Relaxed structures from a DFT study of MeOH adsorbed on amorphous Si2N2O with 1.7 NH2, 3.4 OH and 3.4 NH per nm²

They can include metastable forms and reference structures, such as a clean host or a free molecule. Learned potentials proposed many of the starting structures, and made any amorphous part.

A slab (CH28N38O19Si35), relaxed in r2SCAN+rVV10 with the first 43 atoms held:
121
Lattice="10.922 0 0 0.0679 10.7905 0 0 0 29" pbc="T T F"
H 0.708 9.594 5
H 10.115 7.177 5.79
N 0.896 10.101 5.853
H 7.609 5.787 5.981
H 4.85 7.588 6.139
H 3.106 3.447 6.18
H 0.412 4.178 6.151
H 6.426 8.573 6.28
H 3.903 5.499 6.486
H 7.761 3.693 6.649
O 9.733 1.228 6.785
H 4.053 0.94 6.923
N 7.094 8.241 6.956
Si 10.594 10.637 6.956
N 2.712 3.195 7.079
Si 4.576 6.609 7.206
Si 7.427 6.565 7.23
Si 10.137 7.73 7.165
N 9.49 9.339 7.226
N 7.232 0.273 7.261
Si 1.631 9.395 7.302
H 3.095 9.39 7.338
N 7.762 3.068 7.436
Si 1.142 3.917 7.402
H 6.286 0.528 7.525
Si 8.35 1.5 7.583
N 0.922 7.84 7.628
Si 3.59 1.934 7.909
Si 7.85 9.495 7.861
N 6.018 6.035 8.082
N 8.939 6.819 8.06
N 0.775 10.541 8.269
N 3.588 7.161 8.469
O 0.424 2.97 8.571
N 1.164 5.246 8.554
Si 1.85 6.815 8.665
O 4.874 2.335 8.835
O 2.588 1.441 9.069
Si 8.107 3.356 9.133
N 8.503 1.684 9.304
N 9.365 4.446 9.44
Si 9.002 6.091 9.548
Si 0.161 4.258 9.594
Si 1.457 0.439 9.609
N 7.654 9.657 9.611
Si 6.163 5.466 9.729
N 6.687 3.829 9.953
Si 3.832 7.171 10.188
Si 7.77 0.535 10.253
Si 5.57 2.566 10.286
O 10.336 6.607 10.293
N 2.102 7.254 10.347
O 2.449 10.033 10.271
N 7.522 6.309 10.391
O 4.793 5.884 10.495
N 0.43 1.038 10.888
N 6.267 1.107 10.96
O 4.391 8.364 11.145
Si 1.805 8.778 11.069
N 0.135 9.106 11.075
O 4.604 3.361 11.3
N 0.415 4.018 11.324
Si 7.96 9.209 11.32
N 8.798 10.727 11.535
Si 10.422 7.639 11.555
Si 10.466 10.611 11.685
Si 0.825 2.416 11.87
Si 8 6.413 12.035
N 8.822 7.914 11.975
N 2.45 2.235 12.316
Si 5.917 0.174 12.433
N 6.63 9.335 12.412
Si 3.672 3.38 12.591
Si 10.741 5.075 12.716
N 0.363 6.742 12.708
N 2.311 8.674 12.72
Si 3.986 8.973 12.66
N 4.305 10.684 12.735
N 8.981 5.157 12.761
O 3.183 4.827 13.102
O 10.909 2.14 13.272
N 6.861 6.455 13.295
O 10.721 10.463 13.31
Si 3.24 1.125 13.393
O 6.584 1 13.689
Si 6.455 8.11 13.717
O 6.856 3.681 13.845
Si 1.374 7.672 13.78
N 4.365 2.427 13.874
Si 7.7 5.075 13.992
N 4.781 8.226 13.962
N 0.613 4.565 14.15
Si 0.329 0.866 14.244
Si 6.015 2.381 14.335
H 4.256 7.482 14.416
N 2.025 0.668 14.499
H 0.355 3.663 14.517
Si 2.247 5.013 14.461
H 10.786 9.09 14.52
N 2.351 6.678 14.785
O 0.511 8.484 14.907
O 7.399 8.438 15.001
H 2.291 10.715 15.161
H 7.558 9.362 15.274
H 3.37 3.389 15.41
N 8.082 5.297 15.633
O 10.528 0.949 15.673
O 2.823 4.137 15.703
H 9.594 0.645 15.755
H 2.196 6.91 15.761
H 8.297 6.258 15.875
N 6.27 2.263 16.047
H 7.441 0.85 16.128
H 8.768 4.682 16.051
O 8.049 0.069 16.18
H 6.574 3.13 16.477
H 5.494 1.899 16.587
H 8.914 9.615 17.582
C 8.239 10.468 17.55
H 7.271 10.169 17.958
H 8.592 0.486 18.153

A slab (CH28N38O19Si35), relaxed in r2SCAN+rVV10 with the first 43 atoms held:
121
Lattice="10.922 0 0 0.0679 10.7905 0 0 0 29" pbc="T T F"
H 0.708 9.594 5
H 10.115 7.177 5.79
N 0.896 10.101 5.853
H 7.609 5.787 5.981
H 4.85 7.588 6.139
H 3.106 3.447 6.18
H 0.412 4.178 6.151
H 6.426 8.573 6.28
H 3.903 5.499 6.486
H 7.761 3.693 6.649
O 9.733 1.228 6.785
H 4.053 0.94 6.923
N 7.094 8.241 6.956
Si 10.594 10.637 6.956
N 2.712 3.195 7.079
Si 4.576 6.609 7.206
Si 7.427 6.565 7.23
Si 10.137 7.73 7.165
N 9.49 9.339 7.226
N 7.232 0.273 7.261
Si 1.631 9.395 7.302
H 3.095 9.39 7.338
N 7.762 3.068 7.436
Si 1.142 3.917 7.402
H 6.286 0.528 7.525
Si 8.35 1.5 7.583
N 0.922 7.84 7.628
Si 3.59 1.934 7.909
Si 7.85 9.495 7.861
N 6.018 6.035 8.082
N 8.939 6.819 8.06
N 0.775 10.541 8.269
N 3.588 7.161 8.469
O 0.424 2.97 8.571
N 1.164 5.246 8.554
Si 1.85 6.815 8.665
O 4.874 2.335 8.835
O 2.588 1.441 9.069
Si 8.107 3.356 9.133
N 8.503 1.684 9.304
N 9.365 4.446 9.44
Si 9.002 6.091 9.548
Si 0.161 4.258 9.594
Si 1.456 0.442 9.609
N 7.653 9.657 9.615
Si 6.16 5.466 9.727
N 6.686 3.829 9.954
Si 3.833 7.18 10.189
Si 7.765 0.537 10.256
Si 5.566 2.566 10.291
O 10.334 6.61 10.291
N 2.101 7.259 10.347
O 2.446 10.036 10.273
N 7.522 6.311 10.381
O 4.796 5.895 10.498
N 0.429 1.041 10.887
N 6.264 1.107 10.966
O 4.387 8.377 11.145
Si 1.801 8.782 11.069
N 0.13 9.11 11.082
O 4.599 3.365 11.302
N 0.42 4.019 11.322
Si 7.959 9.213 11.327
N 8.796 10.73 11.539
Si 10.421 7.64 11.555
Si 10.464 10.618 11.691
Si 0.832 2.416 11.87
Si 7.999 6.412 12.02
N 8.821 7.913 11.978
N 2.453 2.231 12.321
N 6.637 9.339 12.435
Si 5.926 0.191 12.46
Si 3.677 3.378 12.601
Si 10.744 5.07 12.705
N 8.98 5.156 12.749
N 0.363 6.738 12.701
N 2.303 8.682 12.721
Si 3.977 8.988 12.66
N 4.312 10.692 12.76
O 3.166 4.824 13.103
O 10.903 2.152 13.264
N 6.847 6.436 13.259
O 10.718 10.479 13.319
Si 3.241 1.135 13.419
O 6.614 1.03 13.691
Si 6.425 8.076 13.682
O 6.733 3.732 13.846
Si 1.367 7.673 13.776
N 4.353 2.435 13.894
N 4.764 8.211 13.949
Si 7.693 5.036 13.953
N 0.595 4.575 14.159
Si 0.319 0.891 14.254
Si 5.998 2.369 14.397
H 4.23 7.468 14.396
N 2.013 0.689 14.516
H 0.324 3.681 14.538
Si 2.237 5.012 14.465
H 10.823 9.142 14.467
N 2.34 6.68 14.787
O 0.474 8.479 14.885
O 7.342 8.443 15.009
H 2.219 0.009 15.239
H 3.317 3.364 15.42
H 7.747 7.662 15.415
N 8.246 5.279 15.547
O 10.517 0.984 15.676
O 2.815 4.144 15.711
H 9.239 5.443 15.655
H 7.889 10.034 15.666
H 9.595 0.645 15.792
H 2.202 6.92 15.762
N 6.232 2.219 16.066
H 7.923 4.628 16.25
O 8.268 10.667 16.309
H 6.772 1.44 16.421
H 5.62 2.629 16.751
H 9.497 9.178 17.105
C 8.724 9.887 17.417
H 7.893 9.347 17.877
H 9.153 10.574 18.143

A slab (CH28N38O19Si35), relaxed in r2SCAN+rVV10 with the first 43 atoms held:
121
Lattice="10.922 0 0 0.0679 10.7905 0 0 0 29" pbc="T T F"
H 0.708 9.594 5
H 10.115 7.177 5.79
N 0.896 10.101 5.853
H 7.609 5.787 5.981
H 4.85 7.588 6.139
H 3.106 3.447 6.18
H 0.412 4.178 6.151
H 6.426 8.573 6.28
H 3.903 5.499 6.486
H 7.761 3.693 6.649
O 9.733 1.228 6.785
H 4.053 0.94 6.923
N 7.094 8.241 6.956
Si 10.594 10.637 6.956
N 2.712 3.195 7.079
Si 4.576 6.609 7.206
Si 7.427 6.565 7.23
Si 10.137 7.73 7.165
N 9.49 9.339 7.226
N 7.232 0.273 7.261
Si 1.631 9.395 7.302
H 3.095 9.39 7.338
N 7.762 3.068 7.436
Si 1.142 3.917 7.402
H 6.286 0.528 7.525
Si 8.35 1.5 7.583
N 0.922 7.84 7.628
Si 3.59 1.934 7.909
Si 7.85 9.495 7.861
N 6.018 6.035 8.082
N 8.939 6.819 8.06
N 0.775 10.541 8.269
N 3.588 7.161 8.469
O 0.424 2.97 8.571
N 1.164 5.246 8.554
Si 1.85 6.815 8.665
O 4.874 2.335 8.835
O 2.588 1.441 9.069
Si 8.107 3.356 9.133
N 8.503 1.684 9.304
N 9.365 4.446 9.44
Si 9.002 6.091 9.548
Si 0.161 4.258 9.594
Si 1.458 0.441 9.605
N 7.657 9.655 9.612
Si 6.167 5.469 9.734
N 6.687 3.829 9.954
Si 3.836 7.173 10.184
Si 7.767 0.534 10.254
Si 5.569 2.565 10.288
O 10.339 6.612 10.284
N 2.104 7.254 10.346
O 2.453 10.037 10.264
N 7.527 6.311 10.403
O 4.797 5.888 10.5
N 0.432 1.04 10.884
N 6.266 1.104 10.961
O 4.395 8.377 11.124
Si 1.814 8.781 11.059
N 0.143 9.108 11.084
O 4.59 3.357 11.293
N 0.422 4.02 11.319
Si 7.956 9.206 11.326
Si 10.431 7.636 11.549
N 8.799 10.726 11.536
Si 10.465 10.614 11.675
Si 0.831 2.421 11.86
N 8.838 7.92 11.982
Si 8.011 6.42 12.052
N 2.447 2.225 12.327
Si 5.926 0.174 12.447
N 6.628 9.329 12.417
Si 3.679 3.367 12.599
Si 4.003 8.972 12.647
Si 10.738 5.061 12.715
N 0.374 6.728 12.696
N 2.325 8.673 12.706
N 4.309 10.683 12.749
N 8.984 5.152 12.765
O 3.177 4.813 13.108
O 10.887 2.158 13.249
N 6.91 6.481 13.338
O 10.725 10.485 13.314
Si 3.245 1.125 13.411
O 6.606 1.007 13.684
Si 1.409 7.647 13.742
O 6.742 3.723 13.765
Si 6.451 8.122 13.755
N 4.364 2.416 13.881
N 4.77 8.203 13.942
Si 7.689 5.036 13.994
N 0.616 4.556 14.146
Si 0.329 0.91 14.227
Si 6.027 2.377 14.341
H 10.96 9.231 14.33
H 4.253 7.449 14.384
N 2.009 0.688 14.521
Si 2.247 4.99 14.469
H 0.277 3.737 14.623
N 2.345 6.662 14.781
O 0.518 8.527 14.819
O 7.221 8.617 15.087
H 2.275 10.768 15.216
H 3.356 3.37 15.446
H 8.043 8.188 15.406
H 9.524 0.984 15.616
N 8.106 5.061 15.62
O 10.486 0.992 15.654
O 2.824 4.134 15.722
H 2.269 6.928 15.755
H 10.219 7.845 15.757
N 6.378 2.272 16.011
H 8.696 5.785 16.013
H 8.121 4.194 16.135
O 9.418 7.611 16.279
H 6.248 1.372 16.451
H 6.063 3.009 16.625
H 9.676 9.419 17.287
C 9.444 8.369 17.486
H 8.455 8.304 17.938
H 10.184 7.967 18.184
